Relaxed structures from a DFT study of Hf on In's site next to a vacancy of Zn in InGaZnO4 (P2/m)

They can include metastable forms and reference structures, such as a clean host or a free molecule. Learned potentials proposed many of the starting structures, and made any amorphous part.

A periodic cell (Ga24HfIn23O96Zn23, charge -1), relaxed in HSE06:
167
Lattice="-9.4983 3.2922 -8.6329 -2.0037 -9.8765 8.6329 -7.7547 6.5843 8.6329" pbc="T T T"
O -11.445 4.948 -5.455
O -8.586 3.313 -5.361
In -7.61 1.653 -4.394
In -10.5 3.302 -4.393
In -10.511 -0.028 -4.297
O -6.653 0.053 -3.307
O -9.53 1.68 -3.284
O -12.351 3.303 -3.298
O -9.552 -1.644 -3.171
Ga -9.577 1.621 -1.423
Zn -6.692 0.024 -1.308
Ga -3.801 1.64 -1.257
Zn -12.445 3.295 -1.312
Zn -6.704 3.28 -1.308
Zn -12.438 6.586 -1.32
Zn -12.409 0 -1.151
Ga -9.546 4.927 -1.23
Ga -15.311 8.23 -1.24
O -10.479 -3.299 -1.106
Ga -9.541 -1.622 -1.117
O -10.425 0.043 -1.119
O -4.707 0.004 -1.054
O -7.659 -1.626 -1.005
O -13.48 1.683 -0.986
O -10.431 3.229 -0.959
O -13.453 4.948 -0.913
O -7.817 1.654 -0.828
O -9.46 -1.754 0.843
O -9.546 -4.927 0.913
O -3.782 -1.656 0.895
O -3.794 1.637 0.938
O -15.309 4.941 0.899
O -9.537 4.95 0.911
O -15.297 8.215 0.92
O -12.547 -3.289 1.039
O -6.754 -3.293 1.034
O -12.696 0.005 0.963
O -6.759 -0.004 1.028
O -1.052 -0.015 1.044
O -12.568 3.294 1.042
O -6.756 3.303 1.022
O -12.542 6.586 1.047
Ga -7.704 -4.922 1.227
Ga -1.947 -1.667 1.249
Ga -7.659 1.646 1.24
Zn -10.559 -6.571 1.281
Zn -4.79 -3.304 1.345
Zn -10.562 -3.238 1.333
Ga -13.448 -1.632 1.256
Ga -7.696 -1.644 1.255
Ga -13.466 1.632 1.26
Zn -10.589 3.288 1.253
Ga -13.464 4.941 1.255
Zn -16.336 6.578 1.323
Zn -4.794 -0.015 1.354
O -9.428 1.795 1.654
O -7.709 -4.941 3.182
O -13.46 -1.66 3.203
O -1.957 -1.66 3.192
O -7.681 -1.645 3.196
O -7.513 1.613 3.242
O -13.477 1.659 3.2
O -7.697 4.922 3.191
O -13.484 4.956 3.201
O -13.442 8.245 3.167
O -10.611 -3.312 3.322
O -4.839 -3.287 3.334
O -4.81 -0.029 3.342
O -16.357 3.302 3.326
O -4.836 3.292 3.33
O -10.679 3.354 3.313
O -16.358 6.574 3.307
O -10.603 6.587 3.298
O -10.632 -0.024 3.355
Hf -9.589 1.622 3.774
In -6.754 -6.579 4.32
In -9.628 -4.936 4.326
In -12.499 -3.292 4.33
In -6.754 -3.295 4.302
In -15.367 -1.642 4.314
In -9.636 -1.636 4.279
In -12.498 0.001 4.293
In -15.385 1.646 4.312
In -3.858 1.641 4.326
In -12.53 3.302 4.347
In -9.638 4.94 4.324
In -12.509 6.59 4.308
In -3.876 -4.934 4.357
In -3.856 -1.665 4.389
In -6.704 -0.022 4.38
In -6.72 3.289 4.368
In -15.4 4.949 4.379
O -8.686 0.116 5.189
O -8.711 3.175 5.18
O -8.669 -6.6 5.326
O -2.912 -6.61 5.311
O -14.396 -3.293 5.331
O -8.657 -3.275 5.313
O -14.398 0.003 5.318
O -11.473 1.665 5.339
O -14.413 3.286 5.332
O -5.801 -8.232 5.428
O -5.833 -4.938 5.436
O -2.893 -3.299 5.373
O -11.558 -1.665 5.446
O -17.305 1.622 5.434
O -11.562 4.965 5.439
O -11.567 -4.971 5.458
O -5.816 -1.668 5.458
O -5.749 1.647 5.474
Zn -8.717 0.033 7.177
Zn -8.719 3.253 7.179
Zn -2.942 -6.591 7.307
Zn -8.696 -3.281 7.304
Zn -14.435 0.014 7.306
Ga -11.523 1.65 7.263
Zn -14.434 3.299 7.33
Zn -8.697 6.571 7.3
Ga -5.808 -4.95 7.392
Ga -11.547 -1.638 7.378
Ga -5.817 -1.641 7.414
Ga -5.805 1.645 7.411
Ga -17.313 1.661 7.39
Ga -11.551 4.936 7.387
O -12.445 0.025 7.545
O -6.752 0.008 7.536
O -12.439 3.274 7.533
O -6.746 3.295 7.539
O -6.726 -6.604 7.564
O -3.977 -4.975 7.641
O -12.46 -3.295 7.592
O -6.722 -3.3 7.602
O -18.221 0 7.597
O -3.966 -8.249 7.704
O -9.707 -4.938 7.688
O -15.466 -1.641 7.702
O -9.697 -1.615 7.673
O -9.714 1.644 7.702
O -15.466 1.651 7.698
O -9.696 4.905 7.652
O -5.804 -4.961 9.55
O -11.543 -1.63 9.538
O -5.823 -1.614 9.542
O -11.544 1.651 9.583
O -8.805 -3.288 9.668
O -14.539 0.009 9.656
O -8.8 0.009 9.695
O -8.801 3.283 9.689
Ga -3.952 -8.225 9.857
Ga -9.699 -4.944 9.882
Zn -12.559 -3.282 9.944
Zn -6.804 -3.296 9.929
Ga -15.45 -1.638 9.852
Ga -9.698 -1.631 9.868
Ga -9.715 1.643 9.879
Zn -6.8 -6.591 9.977
Zn -12.557 0.024 9.956
Zn -6.84 0.012 9.975
O -9.705 -1.649 11.817
O -9.712 1.64 11.84
O -6.852 -3.299 11.926
O -12.613 0.009 11.945
In -8.755 -3.292 12.923
In -11.632 -1.646 12.929
In -8.753 0.006 12.983
O -10.652 -3.305 13.943
O -7.806 -4.927 14.078

A periodic cell (Ga24HfIn23O96Zn23, charge -1), relaxed in DD-r2SCAN (24.7% exact exchange):
167
Lattice="-9.4467 3.2725 -8.5453 -1.9887 -9.8174 8.5453 -7.7065 6.545 8.5453" pbc="T T T"
O -11.383 4.918 -5.4
O -8.539 3.293 -5.308
In -7.57 1.642 -4.348
In -10.442 3.281 -4.347
In -10.452 -0.027 -4.25
O -6.617 0.053 -3.266
O -12.281 3.282 -3.258
O -9.477 1.671 -3.245
O -9.5 -1.635 -3.131
Ga -9.524 1.612 -1.394
Zn -6.654 0.027 -1.283
Zn -12.371 3.276 -1.287
Zn -6.664 3.259 -1.285
Zn -12.366 6.547 -1.295
Ga -3.782 1.63 -1.235
Ga -9.495 4.896 -1.21
Ga -15.225 8.181 -1.22
O -10.418 -3.279 -1.086
Ga -9.492 -1.611 -1.102
Zn -12.335 0 -1.136
O -10.365 0.044 -1.103
O -7.62 -1.616 -0.989
O -4.681 0.003 -1.037
O -13.403 1.672 -0.973
O -10.371 3.211 -0.945
O -13.378 4.919 -0.903
O -7.773 1.646 -0.819
O -9.407 -1.74 0.846
O -9.49 -4.897 0.908
O -3.759 -1.648 0.888
O -3.771 1.626 0.93
O -15.219 4.912 0.894
O -9.48 4.921 0.907
O -15.207 8.165 0.916
O -12.475 -3.272 1.026
O -6.716 -3.272 1.023
O -12.62 0.005 0.961
O -6.718 -0.003 1.015
O -1.047 -0.016 1.033
O -12.498 3.276 1.03
O -6.717 3.284 1.012
O -12.47 6.547 1.036
Ga -7.659 -4.892 1.213
Ga -1.934 -1.659 1.23
Ga -13.366 -1.624 1.239
Ga -7.65 -1.632 1.237
Ga -13.384 1.624 1.244
Ga -7.613 1.636 1.227
Zn -10.531 3.27 1.239
Ga -13.385 4.912 1.242
Zn -10.5 -6.532 1.264
Zn -4.764 -3.285 1.326
Zn -10.505 -3.22 1.314
Zn -4.767 -0.016 1.335
Zn -16.243 6.538 1.304
O -9.376 1.783 1.623
O -7.663 -4.912 3.15
O -13.362 8.195 3.136
O -13.383 -1.654 3.17
O -1.946 -1.653 3.158
O -7.633 -1.634 3.163
O -7.467 1.604 3.206
O -13.397 1.652 3.169
O -13.406 4.926 3.17
O -7.652 4.891 3.16
O -10.551 -3.297 3.287
O -4.808 -3.269 3.299
O -10.573 -0.031 3.312
O -4.781 -0.03 3.307
O -16.262 3.283 3.292
O -10.62 3.339 3.277
O -4.809 3.271 3.295
O -16.264 6.532 3.273
O -10.541 6.548 3.265
Hf -9.538 1.609 3.739
In -9.579 -1.629 4.232
In -12.426 -0.002 4.248
In -6.714 -6.54 4.28
In -9.572 -4.908 4.287
In -3.852 -4.906 4.317
In -12.427 -3.274 4.289
In -6.714 -3.276 4.261
In -3.833 -1.655 4.349
In -15.277 -1.634 4.273
In -6.666 -0.023 4.338
In -15.295 1.636 4.272
In -3.836 1.63 4.284
In -12.457 3.282 4.31
In -6.681 3.269 4.327
In -15.309 4.919 4.341
In -9.581 4.91 4.284
In -12.436 6.551 4.268
O -8.638 0.113 5.143
O -8.661 3.155 5.135
O -8.617 -6.562 5.278
O -2.894 -6.571 5.264
O -14.313 -3.275 5.284
O -8.606 -3.255 5.265
O -2.874 -3.281 5.327
O -14.313 0.002 5.27
O -11.4 1.652 5.291
O -14.329 3.266 5.287
O -5.766 -8.183 5.379
O -11.5 -4.943 5.407
O -5.798 -4.909 5.387
O -11.49 -1.656 5.395
O -5.782 -1.659 5.408
O -17.204 1.612 5.384
O -5.716 1.636 5.424
O -11.495 4.936 5.391
Zn -8.662 0.031 7.116
Zn -8.664 3.233 7.121
Zn -2.921 -6.552 7.245
Zn -8.642 -3.263 7.24
Zn -14.348 0.013 7.243
Ga -11.454 1.638 7.205
Zn -8.642 6.531 7.237
Ga -5.773 -4.92 7.327
Ga -11.48 -1.63 7.31
Ga -5.782 -1.633 7.347
Ga -5.771 1.634 7.343
Ga -17.212 1.651 7.323
Zn -14.347 3.279 7.269
Ga -11.484 4.906 7.321
O -6.684 -6.564 7.494
O -12.385 -3.277 7.52
O -6.681 -3.281 7.532
O -18.113 0 7.527
O -12.37 0.023 7.475
O -6.71 0.006 7.467
O -12.365 3.253 7.461
O -6.704 3.276 7.47
O -3.942 -8.201 7.627
O -9.651 -4.909 7.611
O -3.952 -4.944 7.567
O -15.376 -1.631 7.625
O -9.64 -1.608 7.599
O -15.376 1.64 7.621
O -9.654 1.632 7.63
O -9.639 4.876 7.578
O -11.472 -1.621 9.446
O -5.764 -4.932 9.457
O -5.783 -1.604 9.451
O -11.473 1.641 9.482
O -8.75 -3.269 9.57
O -14.452 0.01 9.558
O -8.745 0.007 9.595
O -8.746 3.263 9.588
Ga -3.924 -8.178 9.754
Ga -9.638 -4.916 9.779
Zn -12.485 -3.263 9.839
Zn -6.762 -3.277 9.825
Ga -15.355 -1.628 9.75
Ga -9.637 -1.623 9.764
Zn -12.483 0.023 9.848
Ga -9.653 1.632 9.774
Zn -6.758 -6.552 9.87
Zn -6.798 0.012 9.869
O -9.644 -1.639 11.697
O -9.652 1.63 11.718
O -6.808 -3.279 11.805
O -12.536 0.009 11.823
In -8.7 -3.273 12.794
In -11.56 -1.637 12.801
In -8.698 0.005 12.854
O -10.585 -3.285 13.808
O -7.757 -4.898 13.941

A periodic cell (Ga24HfIn23O96Zn23, charge -1), relaxed in r2SCAN:
167
Lattice="-9.5138 3.2959 -8.5977 -2.0024 -9.8877 8.5977 -7.7605 6.5918 8.5977" pbc="T T T"
O -11.464 4.955 -5.436
O -8.598 3.317 -5.347
In -7.623 1.654 -4.374
In -10.516 3.305 -4.375
In -10.527 -0.027 -4.278
O -6.664 0.053 -3.279
O -9.544 1.683 -3.265
O -12.368 3.306 -3.271
O -9.566 -1.646 -3.145
Ga -9.594 1.623 -1.402
Zn -6.701 0.028 -1.288
Zn -12.46 3.298 -1.292
Zn -6.712 3.281 -1.29
Zn -12.453 6.593 -1.3
Ga -3.809 1.642 -1.237
Ga -9.562 4.931 -1.215
Ga -15.334 8.239 -1.223
O -10.497 -3.3 -1.087
Ga -9.561 -1.62 -1.108
Zn -12.421 0.001 -1.144
O -10.444 0.046 -1.103
O -7.671 -1.627 -0.984
O -4.719 0.003 -1.039
O -13.496 1.683 -0.972
O -10.45 3.232 -0.945
O -13.471 4.953 -0.906
O -7.829 1.658 -0.824
O -9.56 -4.931 0.911
O -9.483 -1.743 0.855
O -3.79 -1.659 0.892
O -3.8 1.638 0.933
O -15.33 4.945 0.898
O -9.551 4.954 0.911
O -15.318 8.223 0.919
O -12.556 -3.294 1.028
O -6.759 -3.297 1.024
O -12.691 0.005 0.964
O -6.761 -0.001 1.016
O -1.049 -0.016 1.035
O -12.579 3.297 1.032
O -6.759 3.306 1.012
O -12.552 6.592 1.037
Ga -7.711 -4.928 1.217
Ga -1.946 -1.671 1.231
Ga -13.458 -1.632 1.242
Ga -7.706 -1.643 1.236
Ga -13.477 1.631 1.247
Ga -7.667 1.649 1.233
Zn -10.605 3.291 1.244
Ga -13.477 4.945 1.246
Zn -10.573 -6.578 1.268
Zn -4.797 -3.309 1.329
Zn -10.576 -3.241 1.319
Zn -4.801 -0.015 1.34
Zn -16.358 6.584 1.308
O -9.445 1.794 1.632
O -7.717 -4.948 3.166
O -13.475 -1.663 3.187
O -1.961 -1.664 3.174
O -7.687 -1.644 3.178
O -7.526 1.614 3.225
O -13.491 1.663 3.186
O -7.707 4.924 3.176
O -13.499 4.959 3.187
O -13.456 8.253 3.152
O -10.624 -3.318 3.301
O -4.841 -3.292 3.311
O -10.646 -0.023 3.325
O -4.816 -0.03 3.321
O -16.376 3.306 3.306
O -4.845 3.294 3.31
O -10.694 3.355 3.294
O -16.378 6.579 3.286
O -10.614 6.592 3.278
Hf -9.605 1.62 3.754
In -6.761 -6.588 4.307
In -9.639 -4.942 4.313
In -3.88 -4.941 4.343
In -12.514 -3.296 4.315
In -6.761 -3.299 4.284
In -15.385 -1.645 4.299
In -9.646 -1.637 4.258
In -12.512 0.001 4.279
In -15.403 1.648 4.298
In -3.863 1.642 4.311
In -12.544 3.303 4.34
In -9.648 4.942 4.31
In -12.523 6.597 4.294
In -3.86 -1.667 4.373
In -6.714 -0.023 4.365
In -6.731 3.292 4.356
In -15.416 4.954 4.364
O -8.702 0.121 5.176
O -8.727 3.169 5.169
O -8.678 -6.609 5.317
O -2.915 -6.618 5.304
O -14.414 -3.298 5.323
O -8.665 -3.277 5.303
O -14.415 0.002 5.31
O -11.473 1.664 5.326
O -14.432 3.289 5.328
O -5.806 -8.242 5.415
O -11.581 -4.978 5.443
O -5.837 -4.943 5.424
O -2.895 -3.304 5.368
O -11.568 -1.666 5.431
O -5.821 -1.673 5.445
O -17.326 1.624 5.421
O -11.573 4.97 5.427
O -5.757 1.647 5.46
Zn -8.724 0.032 7.156
Zn -8.727 3.255 7.161
Zn -2.942 -6.598 7.293
Zn -8.703 -3.286 7.287
Zn -14.45 0.013 7.291
Ga -11.534 1.651 7.254
Zn -14.449 3.303 7.317
Zn -8.704 6.577 7.285
Ga -5.814 -4.955 7.375
Ga -11.56 -1.641 7.359
Ga -5.824 -1.644 7.396
Ga -5.814 1.645 7.392
Ga -17.335 1.664 7.372
Ga -11.566 4.941 7.37
O -6.735 -6.611 7.544
O -12.463 0.023 7.525
O -6.764 0.006 7.517
O -12.457 3.277 7.51
O -6.758 3.298 7.521
O -3.976 -4.978 7.62
O -12.477 -3.3 7.571
O -6.733 -3.304 7.584
O -9.703 -1.617 7.649
O -18.246 0 7.579
O -9.703 4.909 7.631
O -3.966 -8.259 7.676
O -9.715 -4.944 7.661
O -15.482 -1.643 7.674
O -9.716 1.644 7.68
O -15.482 1.652 7.671
O -5.807 -4.966 9.514
O -11.555 -1.632 9.5
O -5.827 -1.617 9.509
O -11.556 1.653 9.531
O -8.807 -3.293 9.624
O -14.547 0.009 9.61
O -8.802 3.285 9.644
O -8.801 0.007 9.652
Ga -3.95 -8.235 9.811
Ga -9.705 -4.951 9.834
Ga -15.462 -1.641 9.806
Ga -9.703 -1.633 9.819
Ga -9.719 1.643 9.829
Zn -6.805 -6.598 9.929
Zn -12.572 -3.287 9.896
Zn -6.81 -3.301 9.883
Zn -12.57 0.024 9.905
Zn -6.846 0.011 9.926
O -9.713 -1.651 11.766
O -9.722 1.641 11.787
O -6.856 -3.303 11.871
O -12.623 0.009 11.888
In -8.762 -3.297 12.872
In -11.641 -1.65 12.88
In -8.76 0.005 12.932
O -10.66 -3.31 13.9
O -7.811 -4.932 14.03
